Computed properties of BaZnGeS4 (P21/m)

This crystal was modelled from BaCaGeS4 (P21/m; itself a constructed crystal) by replacing Ca by Zn.

How was it computed?
r2SCAN: meta-GGA DFT (VASP), gave the structure
HSE06: hybrid DFT (VASP), at the r2SCAN geometry
PBEsol: plane-wave DFT (VASP), relaxed for itself

Computing times, on virtual CPUs of a shared Intel Xeon server
Method | k-points | One run
r2SCAN (VASP) | 4×4×3 | 4 min on 12 CPUs
PBEsol (VASP) | 4×4×3 | 4.7 min on 2 CPUs
HSE06 (VASP) | 2×2×2 | 2.2 min on 16 CPUs
One run is the wall time to compute the 14-atom cell from scratch, at fixed geometry with those k-points, plus any analysis of its bands, orbitals and charges, which differs between methods.

An atom moved by 0.9 Å as the cell relaxed, so its bonds may not be those that it was built with. A machine-learned potential finds that this structure, once disturbed, distorts and gains at least 9 meV per atom. The formation energy's elemental references include the S8 molecule. Optical values are for the mean permittivity over polarisations, from direct transitions, broadened by 0.1 eV or more, and lack excitons, local fields and phonons. They have a k-mesh of their own (6×6×4), which can leave them a few per cent off. For HSE06 they come from the transitions of r2SCAN, all moved by the difference between the direct gaps, which can jump by a few tenths of an eV where that gap changes its k-point or its bands. The onset of absorption is not the band gap. In tests on known crystals, it was typically 23% too low in PBEsol and 8% too low in r2SCAN, but 9% too high with the hybrid HSE06.

What does the calculation predict?
Band gap (eV): r2SCAN gives 2.28, HSE06 gives 3.07, PBEsol gives 1.66
Formation energy (eV/atom): r2SCAN gives −1.127, PBEsol gives −0.965
Volume per atom (Å³): r2SCAN gives 25.14, PBEsol gives 23.86
Onset of strong absorption (10 per μm), in eV: r2SCAN gives 3.52, HSE06 gives 4.24, PBEsol gives 3.01

In r2SCAN the gap is direct; the valence edge is mainly S p; the conduction edge is mainly S p and Ge s. The hybrid DSH in the program VASP has no result, as it needs a permittivity, and no sound one was reached.

What is known of its stability?
At 0 K, the machine-learned potential PET-OMAD-S finds it unstable, with imaginary vibration at the zone centre (down to 72i cm⁻¹).

Where are the atoms?
Monoclinic, P21/m (No. 11), with a = 6.042 Å, b = 7.271 Å, c = 8.250 Å, β = 103.8°
S 2e (0.138, 3/4, 0.400), 2e (0.995, 1/4, 0.032), 4f (0.451, 0.019, 0.776)
Zn 2e (0.201, 1/4, 0.833)
Ge 2e (0.302, 3/4, 0.182)
Ba 2e (0.273, 1/4, 0.414)